Relaxed structures from a DFT study of Si on C's site in C (Fd-3m)

They can include metastable forms and reference structures, such as a clean host or a free molecule. Learned potentials proposed many of the starting structures, and made any amorphous part.

A periodic cell (C255Si), relaxed in HSE06:
256
Lattice="-7.0907 7.0907 7.0907 7.0907 -7.0907 7.0907 7.0907 7.0907 -7.0907" pbc="T T T"
C 6.202 6.203 -6.2
C 7.087 5.32 -5.317
C 5.317 7.09 -5.316
C 6.202 4.432 -4.431
C 4.432 6.205 -4.43
C 3.547 3.546 -3.545
C 7.088 3.546 -3.546
C 5.317 5.318 -3.545
C 3.548 7.094 -3.544
C 2.663 2.661 -2.657
C 9.739 2.659 -2.658
C 4.432 4.432 -2.659
C 7.973 4.434 -2.66
C 2.665 6.211 -2.659
C 6.203 6.205 -2.66
C 4.432 7.978 -2.66
C 2.659 9.749 -2.66
C 3.547 1.773 -1.772
C 7.088 1.772 -1.772
C 5.318 3.542 -1.776
C 8.859 3.546 -1.772
C 1.783 3.55 -1.767
C 3.548 5.32 -1.773
C 7.089 5.316 -1.775
C 1.774 7.094 -1.773
C 5.318 7.09 -1.775
C 3.545 8.864 -1.775
C 10.601 1.761 -1.738
C 2.662 0.888 -0.884
C 6.202 0.887 -0.886
C 9.724 0.885 -0.861
C 0.911 2.66 -0.861
C 4.432 2.659 -0.886
C 7.973 2.657 -0.884
C 2.664 4.435 -0.883
C 6.203 4.425 -0.893
C 0.889 6.21 -0.883
C 4.433 6.203 -0.89
C 2.657 7.979 -0.89
C 0 0 0.004
C 3.545 0.003 -0.001
C 7.087 0.001 0.002
C 10.63 -0.005 0.011
C 1.785 1.775 0.013
C 5.317 1.773 0
C 8.85 1.77 0.013
C 3.548 3.545 0.002
C 7.089 3.542 -0.001
C 0.004 3.55 0.011
C 1.774 5.32 0.002
C 5.32 5.305 -0.013
C -0.001 7.094 0.002
C 3.544 7.09 -0.004
C 1.759 8.866 -0.013
C 2.656 -0.881 0.884
C 6.202 -0.883 0.885
C 9.746 -0.889 0.892
C 0.888 0.888 0.89
C 4.432 0.888 0.887
C 7.969 0.887 0.894
C 11.52 0.885 0.891
C -0.885 2.661 0.891
C 2.665 2.659 0.894
C 6.203 2.658 0.887
C 9.747 2.657 0.89
C 0.889 4.435 0.892
C 4.433 4.428 0.885
C 7.979 4.426 0.884
C -0.887 6.211 0.894
C 2.659 6.205 0.887
C 6.205 6.18 0.862
C 0.882 7.979 0.885
C 4.431 7.977 0.877
C -0.888 9.749 0.887
C 2.634 9.751 0.862
C 0.88 11.525 0.884
C 5.33 7.056 1.738
C 3.51 8.876 1.738
C 3.54 -1.762 1.768
C 7.091 -1.769 1.773
C 10.636 -1.774 1.776
C 1.77 0.003 1.774
C 5.317 0.002 1.773
C 8.861 0.001 1.776
C 0 1.773 1.775
C 3.548 1.773 1.776
C 7.087 1.772 1.776
C 10.635 1.772 1.775
C -1.773 3.546 1.775
C 1.774 3.545 1.776
C 5.318 3.543 1.773
C 8.865 3.542 1.774
C -0.001 5.32 1.776
C 3.544 5.314 1.773
C 7.095 5.308 1.768
C -1.773 7.094 1.776
C 1.768 7.09 1.773
C -0.003 8.864 1.773
C -1.774 10.633 1.776
C 1.762 10.641 1.768
C 9.753 -2.657 2.661
C 2.634 -2.634 2.658
C 6.204 -2.649 2.659
C 0.879 -0.879 2.66
C 4.429 -0.882 2.658
C 7.978 -0.883 2.661
C -0.888 0.888 2.66
C 2.659 0.888 2.66
C 6.202 0.887 2.661
C 9.749 0.887 2.661
C -2.658 2.658 2.66
C 0.886 2.659 2.661
C 4.432 2.658 2.661
C 7.976 2.658 2.66
C -0.887 4.432 2.661
C 2.657 4.428 2.661
C 6.205 4.427 2.658
C -2.658 6.205 2.66
C 0.882 6.203 2.661
C 4.431 6.195 2.659
C -0.888 7.978 2.661
C 2.649 7.977 2.659
C -2.659 9.748 2.661
C 0.881 9.751 2.658
C 3.51 -3.511 3.534
C 1.759 -1.76 3.543
C 5.317 -1.766 3.546
C 8.876 -1.76 3.548
C -0.004 0.003 3.545
C 3.545 0.002 3.545
C 7.09 0.002 3.546
C -1.773 1.773 3.546
C 1.772 1.773 3.546
C 5.317 1.773 3.546
C 8.863 1.773 3.546
C -3.543 3.542 3.545
C -0.004 3.542 3.546
C 3.545 3.543 3.546
C 7.09 3.543 3.545
C -1.773 5.318 3.546
C 1.759 5.305 3.548
C 5.317 5.312 3.546
C -3.544 7.091 3.545
C -0.003 7.091 3.546
C -1.773 8.863 3.546
C 1.766 8.863 3.546
C 7.125 -3.511 3.558
C 3.51 7.056 3.558
C 4.431 -2.649 4.432
C 8.001 -2.634 4.433
C 2.657 -0.883 4.43
C 6.205 -0.882 4.434
C 0.886 0.887 4.431
C 4.432 0.887 4.431
C 7.976 0.888 4.431
C -0.888 2.658 4.431
C 2.659 2.658 4.431
C 6.202 2.658 4.431
C -2.659 4.432 4.431
C 0.879 4.425 4.432
C 4.43 4.427 4.434
C 7.978 4.428 4.43
C -4.429 6.203 4.43
C -0.888 6.205 4.431
C 2.634 6.18 4.433
C 6.204 6.195 4.432
C -2.659 7.978 4.431
C 0.881 7.976 4.434
C -0.888 9.748 4.431
C 6.311 -4.324 4.539
C 4.324 7.87 4.539
C 3.544 -1.769 5.319
C 7.095 -1.762 5.323
C 1.774 0.001 5.315
C 5.318 0.002 5.319
C 0 1.772 5.316
C 3.548 1.772 5.315
C 7.087 1.773 5.315
C -1.774 3.546 5.316
C 1.77 3.542 5.318
C 5.317 3.543 5.319
C 8.861 3.545 5.315
C -3.545 5.32 5.315
C -0.004 5.316 5.318
C 3.54 5.307 5.323
C 7.091 5.314 5.319
C -5.315 7.09 5.319
C -1.774 7.094 5.315
C 1.761 7.086 5.323
C 7.125 -5.306 5.353
C 5.33 -3.511 5.353
C 5.305 7.056 5.353
C 6.204 -6.205 6.214
C 4.431 -4.431 6.215
C 2.659 -2.66 6.204
C 6.205 -2.634 6.23
C 0.889 -0.889 6.199
C 4.433 -0.883 6.207
C -0.885 0.885 6.2
C 2.665 0.887 6.198
C 6.203 0.888 6.204
C -2.661 2.661 6.2
C 0.888 2.657 6.201
C 4.432 2.658 6.204
C 7.969 2.659 6.198
C -4.435 4.435 6.199
C -0.889 4.434 6.201
C 2.656 4.426 6.207
C 6.202 4.428 6.207
C -2.659 6.211 6.198
C 0.88 6.202 6.207
C 4.43 6.18 6.23
C 5.317 -5.318 7.097
C 3.544 -3.545 7.095
C 1.774 -1.775 7.089
C 5.32 -1.76 7.104
C 0.005 -0.005 7.08
C 3.548 0.001 7.089
C -1.773 1.773 7.085
C 1.785 1.77 7.078
C 5.317 1.773 7.091
C 0 3.546 7.087
C 3.545 3.542 7.093
C 7.087 3.545 7.089
C -3.551 3.55 7.08
C -5.321 5.32 7.089
C -1.776 5.331 7.078
C 1.77 5.316 7.093
C 5.315 5.305 7.104
C 4.433 -2.657 7.981
C 2.664 -0.889 7.975
C 0.911 0.885 7.952
C 4.432 0.887 7.978
C -0.887 2.659 7.968
C 2.662 2.657 7.976
C 0.885 4.431 7.978
C 4.431 4.425 7.984
C -2.661 4.457 7.952
C 0.034 1.761 8.829
C -1.785 3.58 8.829
C 3.548 -1.774 8.864
C 1.783 -0.005 8.859
C 3.547 1.772 8.863
C 1.776 3.546 8.863
C -0.779 0.779 9.643
C -2.767 2.766 9.643
C 0.911 -0.911 9.749
C 2.663 0.885 9.748
C 0.896 2.659 9.75
C 2.665 -2.666 9.75
C 1.785 -1.786 10.634
C 0.034 -0.035 10.624
Si -1.773 1.773 10.636
C 1.778 1.773 10.636
C 0.896 0.886 11.523
C 0.885 -0.885 13.295

A periodic cell (C255Si), relaxed in DD-r2SCAN (17.3% exact exchange):
256
Lattice="-7.0916 7.0916 7.0916 7.0916 -7.0916 7.0916 7.0916 7.0916 -7.0916" pbc="T T T"
C 6.202 6.203 -6.201
C 7.087 5.32 -5.318
C 5.317 7.091 -5.316
C 6.203 4.432 -4.431
C 4.432 6.205 -4.43
C 3.547 3.546 -3.545
C 7.088 3.546 -3.546
C 5.318 5.319 -3.545
C 3.548 7.095 -3.545
C 2.663 2.661 -2.657
C 9.74 2.66 -2.658
C 4.432 4.432 -2.659
C 7.973 4.434 -2.661
C 2.665 6.212 -2.659
C 6.204 6.205 -2.66
C 4.432 7.979 -2.66
C 3.547 1.773 -1.772
C 7.088 1.772 -1.772
C 5.318 3.543 -1.776
C 8.86 3.546 -1.772
C 1.782 3.551 -1.767
C 3.548 5.32 -1.773
C 7.09 5.317 -1.776
C 1.774 7.095 -1.773
C 5.318 7.091 -1.775
C 3.544 8.865 -1.775
C 10.602 1.76 -1.738
C 2.662 0.888 -0.884
C 6.203 0.887 -0.886
C 9.725 0.886 -0.861
C 0.91 2.66 -0.861
C 4.432 2.659 -0.886
C 7.973 2.658 -0.884
C 2.664 4.435 -0.883
C 6.204 4.425 -0.893
C 0.888 6.211 -0.883
C 4.433 6.203 -0.89
C 2.656 7.98 -0.89
C -0.001 -0.001 0.004
C 3.545 0.003 -0.001
C 7.087 0.001 0.002
C 10.631 -0.005 0.011
C 1.785 1.775 0.013
C 5.318 1.773 0
C 8.851 1.77 0.013
C 3.548 3.545 0.002
C 7.09 3.543 -0.001
C 0.004 3.551 0.011
C 1.774 5.321 0.002
C 5.32 5.306 -0.012
C -0.002 7.095 0.002
C 3.544 7.091 -0.003
C 1.759 8.867 -0.012
C 2.656 -0.881 0.884
C 6.202 -0.883 0.885
C 9.747 -0.889 0.893
C 0.887 0.888 0.891
C 4.432 0.888 0.887
C 7.97 0.887 0.894
C 11.521 0.885 0.892
C -0.886 2.661 0.892
C 2.665 2.659 0.894
C 6.204 2.658 0.887
C 9.748 2.658 0.891
C 0.888 4.435 0.893
C 4.433 4.429 0.885
C 7.98 4.426 0.884
C -0.888 6.212 0.894
C 2.659 6.206 0.888
C 6.205 6.181 0.862
C 0.882 7.98 0.885
C 4.431 7.978 0.877
C 2.634 9.752 0.862
C 0.88 11.527 0.884
C 5.33 7.057 1.739
C 3.51 8.877 1.739
C 3.54 -1.762 1.768
C 7.091 -1.769 1.773
C 10.637 -1.775 1.776
C 1.77 0.003 1.774
C 5.317 0.002 1.773
C 8.862 0.001 1.776
C -0.001 1.773 1.776
C 3.548 1.774 1.777
C 7.087 1.772 1.777
C 10.636 1.772 1.776
C -1.774 3.546 1.776
C 1.774 3.545 1.776
C 5.318 3.543 1.773
C 8.865 3.543 1.774
C -0.002 5.32 1.776
C 3.544 5.315 1.773
C 7.096 5.308 1.768
C -1.773 7.095 1.777
C 1.768 7.091 1.773
C -0.003 8.865 1.773
C -1.775 10.634 1.777
C 1.761 10.642 1.768
C 9.754 -2.658 2.661
C 2.634 -2.635 2.659
C 6.204 -2.649 2.659
C 0.878 -0.88 2.66
C 4.43 -0.882 2.658
C 7.979 -0.883 2.661
C -0.889 0.888 2.661
C 2.658 0.888 2.66
C 6.203 0.887 2.661
C 9.75 0.887 2.661
C -2.659 2.658 2.661
C 0.885 2.659 2.661
C 4.432 2.658 2.661
C 7.977 2.658 2.66
C -0.888 4.432 2.661
C 2.656 4.429 2.661
C 6.206 4.427 2.658
C -2.659 6.205 2.66
C 0.882 6.203 2.661
C 4.431 6.195 2.659
C -0.889 7.979 2.661
C 2.648 7.978 2.659
C -2.659 9.75 2.661
C 0.881 9.753 2.658
C 3.51 -3.512 3.534
C 1.759 -1.76 3.544
C 5.318 -1.767 3.546
C 8.876 -1.76 3.549
C -0.004 0.003 3.546
C 3.544 0.002 3.546
C 7.091 0.002 3.547
C -1.774 1.773 3.546
C 1.772 1.773 3.546
C 5.318 1.773 3.546
C 8.863 1.773 3.546
C -3.544 3.543 3.546
C -0.004 3.543 3.547
C 3.544 3.543 3.547
C 7.091 3.543 3.546
C -1.774 5.319 3.546
C 1.759 5.306 3.549
C 5.318 5.312 3.546
C -3.545 7.091 3.546
C -0.003 7.091 3.547
C -1.774 8.864 3.546
C 1.765 8.864 3.546
C 7.125 -3.512 3.559
C 3.51 7.057 3.559
C 4.431 -2.649 4.433
C 8.001 -2.635 4.434
C 2.656 -0.883 4.431
C 6.206 -0.882 4.434
C 0.885 0.887 4.431
C 4.432 0.887 4.431
C 7.977 0.888 4.432
C -0.889 2.658 4.432
C 2.658 2.658 4.432
C 6.203 2.658 4.431
C 9.75 2.659 4.431
C -2.66 4.432 4.431
C 0.878 4.425 4.432
C 4.43 4.427 4.434
C 7.979 4.429 4.431
C -4.43 6.203 4.431
C -0.889 6.205 4.432
C 2.634 6.181 4.434
C 6.204 6.195 4.433
C -2.659 7.979 4.431
C 0.881 7.976 4.434
C -0.889 9.75 4.431
C 6.309 -4.327 4.538
C 4.326 7.873 4.538
C 3.544 -1.769 5.32
C 7.096 -1.762 5.324
C 1.774 0.001 5.316
C 5.318 0.002 5.319
C -0.001 1.772 5.317
C 3.548 1.772 5.316
C 7.087 1.774 5.316
C -1.775 3.546 5.317
C 1.77 3.543 5.318
C 5.317 3.543 5.319
C 8.862 3.545 5.316
C -3.546 5.32 5.316
C -0.004 5.317 5.318
C 3.54 5.308 5.324
C 7.091 5.315 5.32
C -5.316 7.091 5.32
C -1.775 7.095 5.316
C 1.761 7.086 5.324
C 7.125 -5.306 5.353
C 5.33 -3.512 5.353
C 5.305 7.057 5.353
C 6.204 -6.206 6.216
C 4.431 -4.432 6.216
C 2.659 -2.66 6.205
C 6.205 -2.635 6.23
C 0.888 -0.889 6.2
C 4.433 -0.883 6.207
C -0.886 0.885 6.201
C 2.665 0.887 6.199
C 6.204 0.888 6.205
C -2.662 2.661 6.201
C 0.887 2.658 6.202
C 4.432 2.658 6.205
C 7.97 2.659 6.199
C -4.436 4.435 6.2
C -0.889 4.434 6.202
C 2.656 4.426 6.208
C 6.202 4.429 6.207
C -2.66 6.212 6.199
C 0.88 6.202 6.208
C 4.43 6.181 6.23
C 5.318 -5.319 7.098
C 3.544 -3.545 7.096
C 1.774 -1.775 7.09
C 5.32 -1.76 7.105
C 0.004 -0.005 7.081
C 3.548 0.001 7.09
C -1.774 1.773 7.086
C 1.785 1.77 7.079
C 5.318 1.773 7.092
C -0.001 3.546 7.088
C 3.545 3.543 7.094
C 7.087 3.545 7.09
C -3.552 3.551 7.081
C -5.322 5.321 7.09
C -1.776 5.331 7.079
C 1.77 5.317 7.094
C 5.315 5.306 7.105
C 4.433 -2.658 7.982
C 2.664 -0.889 7.976
C 0.91 0.886 7.954
C 4.432 0.887 7.979
C -0.887 2.66 7.968
C 2.662 2.658 7.977
C 6.203 2.659 7.979
C 0.885 4.431 7.979
C 4.432 4.425 7.985
C -2.661 4.457 7.954
C 0.033 1.76 8.831
C -1.787 3.58 8.831
C 3.548 -1.775 8.866
C 1.782 -0.005 8.86
C 3.547 1.772 8.865
C 1.776 3.546 8.865
C -0.782 0.781 9.646
C -2.766 2.764 9.646
C 2.663 0.885 9.75
C 2.665 -2.666 9.752
C 0.91 -0.911 9.751
C 0.895 2.66 9.751
C 1.785 -1.786 10.635
C 0.033 -0.034 10.625
Si -1.774 1.773 10.638
C 1.778 1.773 10.638
C 0.895 0.886 11.525
C 0.885 -0.886 13.296

A periodic cell (C255Si), relaxed in r2SCAN:
256
Lattice="-7.1201 7.1201 7.1201 7.1201 -7.1201 7.1201 7.1201 7.1201 -7.1201" pbc="T T T"
C 6.227 6.228 -6.226
C 7.116 5.342 -5.339
C 5.338 7.12 -5.337
C 6.228 4.45 -4.449
C 4.449 6.23 -4.448
C 3.561 3.56 -3.559
C 7.117 3.56 -3.56
C 5.339 5.34 -3.56
C 3.562 7.123 -3.559
C 2.674 2.672 -2.668
C 9.779 2.67 -2.669
C 4.45 4.45 -2.67
C 8.005 4.452 -2.671
C 2.676 6.237 -2.67
C 6.228 6.23 -2.671
C 4.45 8.011 -2.671
C 3.561 1.78 -1.779
C 7.117 1.779 -1.779
C 1.79 3.565 -1.774
C 5.34 3.557 -1.783
C 8.895 3.56 -1.779
C 3.562 5.342 -1.78
C 7.118 5.338 -1.783
C 1.781 7.123 -1.78
C 5.339 7.12 -1.782
C 3.559 8.901 -1.782
C 10.645 1.767 -1.745
C 2.673 0.892 -0.888
C 6.228 0.89 -0.89
C 9.764 0.889 -0.865
C 0.913 2.671 -0.865
C 4.45 2.669 -0.89
C 8.005 2.668 -0.888
C 6.228 4.443 -0.896
C 2.675 4.453 -0.887
C 0.892 6.236 -0.887
C 4.451 6.228 -0.893
C 2.667 8.012 -0.893
C -0.001 0 0.004
C 3.56 0.003 -0.001
C 7.116 0.001 0.002
C 10.674 -0.005 0.011
C 1.792 1.783 0.013
C 5.339 1.78 0
C 8.886 1.777 0.013
C 0.004 3.565 0.011
C 3.562 3.559 0.002
C 7.118 3.557 -0.001
C 1.781 5.342 0.003
C 5.342 5.327 -0.012
C -0.002 7.123 0.002
C 3.559 7.12 -0.003
C 1.766 8.903 -0.012
C 2.666 -0.884 0.888
C 6.227 -0.886 0.889
C 9.786 -0.893 0.896
C 0.891 0.892 0.894
C 4.449 0.891 0.891
C 8.002 0.89 0.897
C 11.567 0.888 0.895
C -0.889 2.672 0.895
C 2.676 2.669 0.897
C 6.228 2.669 0.891
C 9.787 2.668 0.894
C 4.451 4.446 0.889
C 8.012 4.444 0.888
C 0.892 4.453 0.896
C -0.892 6.237 0.897
C 2.67 6.231 0.891
C 6.23 6.205 0.866
C 0.885 8.012 0.889
C 4.448 8.01 0.88
C 2.644 9.791 0.866
C 0.883 11.573 0.888
C 5.352 7.086 1.746
C 3.525 8.913 1.746
C 3.554 -1.769 1.775
C 7.119 -1.776 1.78
C 10.68 -1.782 1.784
C 1.777 0.003 1.781
C 5.338 0.002 1.78
C 8.897 0.001 1.784
C -0.001 1.78 1.783
C 3.562 1.781 1.784
C 7.116 1.779 1.784
C 10.679 1.779 1.783
C -1.781 3.56 1.783
C 1.781 3.559 1.784
C 5.339 3.558 1.78
C 8.901 3.557 1.781
C -0.002 5.342 1.784
C 3.559 5.336 1.78
C 7.124 5.329 1.775
C -1.78 7.123 1.784
C 1.775 7.12 1.78
C -0.003 8.901 1.78
C -1.782 10.677 1.784
C 1.768 10.685 1.775
C 6.229 -2.66 2.67
C 9.793 -2.668 2.672
C 2.644 -2.646 2.67
C 0.882 -0.883 2.671
C 4.447 -0.885 2.669
C 8.011 -0.886 2.672
C -0.892 0.891 2.672
C 2.669 0.891 2.671
C 6.228 0.891 2.672
C 9.789 0.89 2.672
C -2.67 2.669 2.672
C 0.889 2.669 2.672
C 4.45 2.669 2.672
C 8.009 2.669 2.671
C -0.892 4.45 2.672
C 2.667 4.446 2.672
C 6.231 4.445 2.669
C -2.67 6.23 2.671
C 0.885 6.228 2.672
C 4.448 6.219 2.67
C -0.892 8.011 2.672
C 2.658 8.01 2.67
C -2.67 9.789 2.672
C 0.884 9.792 2.669
C 3.525 -3.526 3.547
C 7.153 -3.526 3.574
C 1.766 -1.767 3.558
C 5.339 -1.774 3.56
C 8.912 -1.767 3.563
C -0.004 0.003 3.56
C 3.559 0.002 3.56
C 7.119 0.002 3.561
C -1.781 1.78 3.56
C 1.779 1.78 3.56
C 5.339 1.78 3.56
C 8.899 1.78 3.56
C -3.558 3.557 3.56
C -0.004 3.557 3.561
C 3.559 3.558 3.561
C 7.119 3.558 3.56
C -1.781 5.34 3.56
C 1.766 5.327 3.563
C 5.339 5.333 3.56
C -3.559 7.12 3.56
C -0.003 7.12 3.561
C 3.525 7.086 3.574
C -1.781 8.9 3.56
C 1.772 8.9 3.56
C 2.667 -0.886 4.449
C 0.889 0.89 4.449
C 4.45 0.891 4.449
C 8.009 0.891 4.45
C -0.892 2.669 4.449
C 2.669 2.669 4.45
C 6.228 2.669 4.449
C 9.789 2.669 4.449
C -2.671 4.45 4.449
C 8.011 4.446 4.449
C -4.447 6.228 4.449
C -0.893 6.23 4.45
C -2.67 8.011 4.449
C -0.892 9.789 4.449
C 4.448 -2.66 4.451
C 8.034 -2.646 4.451
C 6.231 -0.885 4.452
C 0.882 4.443 4.45
C 4.447 4.445 4.452
C 2.644 6.205 4.451
C 6.229 6.22 4.451
C 0.884 8.008 4.452
C 6.334 -4.345 4.555
C 4.344 7.905 4.555
C 3.559 -1.776 5.341
C 7.124 -1.769 5.346
C 1.781 0.001 5.337
C 5.339 0.002 5.341
C -0.001 1.779 5.338
C 3.562 1.779 5.337
C 7.116 1.781 5.337
C -1.782 3.56 5.338
C 1.777 3.557 5.34
C 5.338 3.558 5.341
C 8.897 3.559 5.337
C -3.561 5.342 5.337
C -0.004 5.338 5.34
C 3.554 5.329 5.346
C 7.119 5.336 5.341
C -5.337 7.12 5.341
C -1.782 7.123 5.337
C 1.768 7.115 5.346
C 7.153 -5.327 5.375
C 5.352 -3.526 5.375
C 5.326 7.086 5.375
C 6.229 -6.231 6.241
C 4.448 -4.45 6.241
C 2.67 -2.671 6.23
C 0.892 -0.893 6.225
C 4.451 -0.886 6.232
C -0.889 0.888 6.226
C 2.676 0.89 6.224
C 6.228 0.891 6.23
C -2.673 2.672 6.226
C 0.891 2.668 6.227
C 4.449 2.669 6.23
C 8.002 2.669 6.224
C 2.666 4.444 6.233
C 6.227 4.446 6.232
C -4.454 4.453 6.225
C -0.893 4.452 6.227
C -2.671 6.237 6.224
C 0.883 6.227 6.233
C 6.23 -2.646 6.255
C 4.448 6.205 6.255
C 5.339 -5.34 7.127
C 3.559 -3.56 7.124
C 1.781 -1.782 7.118
C 5.342 -1.767 7.133
C 0.004 -0.005 7.11
C 3.562 0.001 7.119
C -1.781 1.78 7.114
C 1.792 1.777 7.108
C 5.339 1.78 7.121
C -3.566 3.565 7.11
C -0.001 3.56 7.117
C 3.56 3.557 7.122
C 7.116 3.559 7.119
C -5.343 5.342 7.118
C 1.777 5.338 7.123
C 5.336 5.327 7.133
C -1.784 5.353 7.108
C 4.451 -2.668 8.014
C 2.675 -0.893 8.008
C 0.913 0.889 7.986
C 4.45 0.89 8.011
C -0.891 2.67 8
C 2.673 2.668 8.009
C 6.228 2.669 8.011
C 0.888 4.449 8.011
C 4.449 4.443 8.017
C -2.672 4.475 7.986
C 3.562 -1.782 8.901
C 1.79 -0.005 8.895
C 0.033 1.767 8.866
C 3.561 1.779 8.9
C -1.794 3.594 8.866
C 1.783 3.56 8.9
C -0.786 0.785 9.686
C -2.776 2.775 9.686
C 2.676 -2.677 9.791
C 0.913 -0.915 9.79
C 2.674 0.888 9.789
C 0.899 2.67 9.79
C 1.792 -1.793 10.678
C 0.033 -0.034 10.667
Si -1.781 1.78 10.681
C 1.785 1.78 10.681
C 0.899 0.889 11.571
C 0.888 -0.889 13.35
